Relaxed structures: Fm-3m K2O(111) on Fd-3m Si(111)

3 cells of K2O(111) on 4 of Si(111), with [11-2] along [10-1]; the film is strained by −0.9% and −0.9% in the plane and +1.2% along its normal. The learned potential PET-MAD placed the film on the substrate, for up to three pairs of terminations. DFT then relaxed up to 6 Å on each side of the interface, with the rest of the substrate held and the rest of the film rigid, and the same atoms of each slab alone.

The interface (4 H, 30 K, 15 O and 64 Si atoms), relaxed in r2SCAN+rVV10:
113
Lattice="7.6806 0 0 -3.8403 6.6516 0 0 0 57.6" pbc="T T F"
H 0.012 0.006 6.64
H 3.852 0.006 6.64
H -1.909 3.332 6.64
H 1.932 3.332 6.64
Si 0.009 0.004 8.134
Si 3.849 0.004 8.134
Si -1.912 3.33 8.134
Si 1.929 3.33 8.134
Si 1.928 1.111 8.89
Si 5.768 1.111 8.89
Si 0.008 4.437 8.89
Si 3.848 4.437 8.89
Si 1.929 1.112 11.239
Si 5.77 1.112 11.239
Si 0.009 4.438 11.239
Si 3.85 4.438 11.239
Si 0.01 2.22 12.018
Si 3.85 2.22 12.018
Si -1.911 5.546 12.018
Si 1.93 5.546 12.018
Si 0 2.217 14.365
Si 3.84 2.217 14.365
Si -1.92 5.543 14.365
Si 1.92 5.543 14.365
Si 0 0 15.149
Si 3.84 0 15.149
Si -1.92 3.326 15.149
Si 1.92 3.326 15.149
Si 0 0 17.501
Si 3.84 0 17.501
Si -1.92 3.326 17.501
Si 1.92 3.326 17.501
Si 1.92 1.109 18.285
Si 5.76 1.109 18.285
Si 0 4.434 18.285
Si 3.84 4.434 18.285
Si 1.92 1.109 20.636
Si 5.76 1.109 20.636
Si 0 4.434 20.636
Si 3.84 4.434 20.636
Si 0 2.217 21.42
Si 3.84 2.217 21.42
Si -1.92 5.543 21.42
Si 1.92 5.543 21.42
Si 0 2.217 23.772
Si 3.84 2.217 23.772
Si -1.92 5.543 23.772
Si 1.92 5.543 23.772
Si 0 0 24.556
Si 3.84 0 24.556
Si -1.92 3.326 24.556
Si 1.92 3.326 24.556
Si 1.919 3.327 26.916
Si 5.765 3.314 26.918
Si 0.007 6.649 26.925
Si -3.838 6.65 26.918
Si 1.927 1.108 27.7
Si 5.762 1.103 27.716
Si -0.009 4.433 27.699
Si 3.849 4.427 27.697
Si 5.877 1.037 30.087
Si 1.818 1.181 30.103
Si 0.056 4.355 30.063
Si 3.739 4.472 30.109
Si 3.889 2.182 30.396
Si -1.913 5.541 30.382
Si 1.852 5.525 31.02
Si -0.037 2.239 31.118
K 2.465 2.517 33.776
K -1.095 4.561 33.787
K 6.549 0.369 33.883
O 1.363 0.269 35.111
O 5.215 2.485 35.108
O 1.33 4.648 35.172
K 3.907 0.264 35.817
K 3.927 4.682 35.822
K 0.075 2.462 35.978
K 1.374 0.228 37.787
K 5.167 2.472 37.786
K 1.368 4.712 37.802
O 3.914 0.259 38.776
O 0.073 2.465 38.779
O 3.922 4.688 38.775
K 6.477 0.254 39.662
K 2.637 2.471 39.662
K -1.204 4.688 39.662
K 3.917 0.254 41.51
K 0.077 2.471 41.51
K 3.917 4.688 41.51
O 6.478 0.254 42.436
O 2.637 2.471 42.436
O -1.203 4.688 42.436
K 1.357 0.254 43.361
K 5.197 2.471 43.361
K 1.357 4.688 43.361
K 6.477 0.254 45.209
K 2.637 2.471 45.209
K -1.204 4.688 45.209
O 1.362 0.251 46.114
O 5.203 2.468 46.114
O 1.362 4.686 46.114
K 3.916 0.25 47.047
K 0.076 2.467 47.047
K 3.916 4.684 47.047
K 1.361 0.25 48.881
K 5.202 2.467 48.881
K 1.361 4.685 48.881
O 3.921 0.248 49.803
O 0.081 2.465 49.803
O 3.921 4.682 49.803
K 6.482 0.247 50.864
K 2.642 2.464 50.864
K -1.199 4.681 50.864

The strained slab of Fm-3m K2O(111) alone (30 K and 15 O atoms), relaxed in r2SCAN+rVV10:
45
Lattice="7.6806 0 0 -3.8403 6.6516 0 0 0 30.24" pbc="T T F"
K 6.48 0.265 6.737
K 2.64 2.482 6.736
K -1.201 4.699 6.736
O 1.36 0.265 7.742
O 5.201 2.483 7.743
O 1.361 4.7 7.742
K 3.921 0.264 8.662
K 0.081 2.482 8.662
K 3.921 4.699 8.663
K 1.361 0.265 10.495
K 5.201 2.481 10.496
K 1.36 4.699 10.496
O 3.922 0.265 11.42
O 0.082 2.482 11.42
O 3.923 4.699 11.422
K 6.483 0.265 12.347
K 2.643 2.482 12.347
K -1.197 4.699 12.347
K 3.923 0.265 14.195
K 0.083 2.482 14.195
K 3.923 4.699 14.195
O 6.484 0.265 15.121
O 2.643 2.482 15.121
O -1.197 4.699 15.121
K 1.363 0.265 16.046
K 5.203 2.482 16.046
K 1.363 4.699 16.046
K 6.483 0.265 17.894
K 2.643 2.482 17.894
K -1.197 4.699 17.894
O 1.369 0.262 18.8
O 5.209 2.479 18.8
O 1.369 4.697 18.8
K 3.922 0.261 19.732
K 0.082 2.478 19.732
K 3.923 4.695 19.732
K 1.368 0.261 21.566
K 5.208 2.478 21.566
K 1.368 4.696 21.566
O 3.927 0.259 22.488
O 0.087 2.476 22.488
O 3.927 4.693 22.488
K 6.488 0.258 23.55
K 2.648 2.475 23.55
K -1.193 4.692 23.55
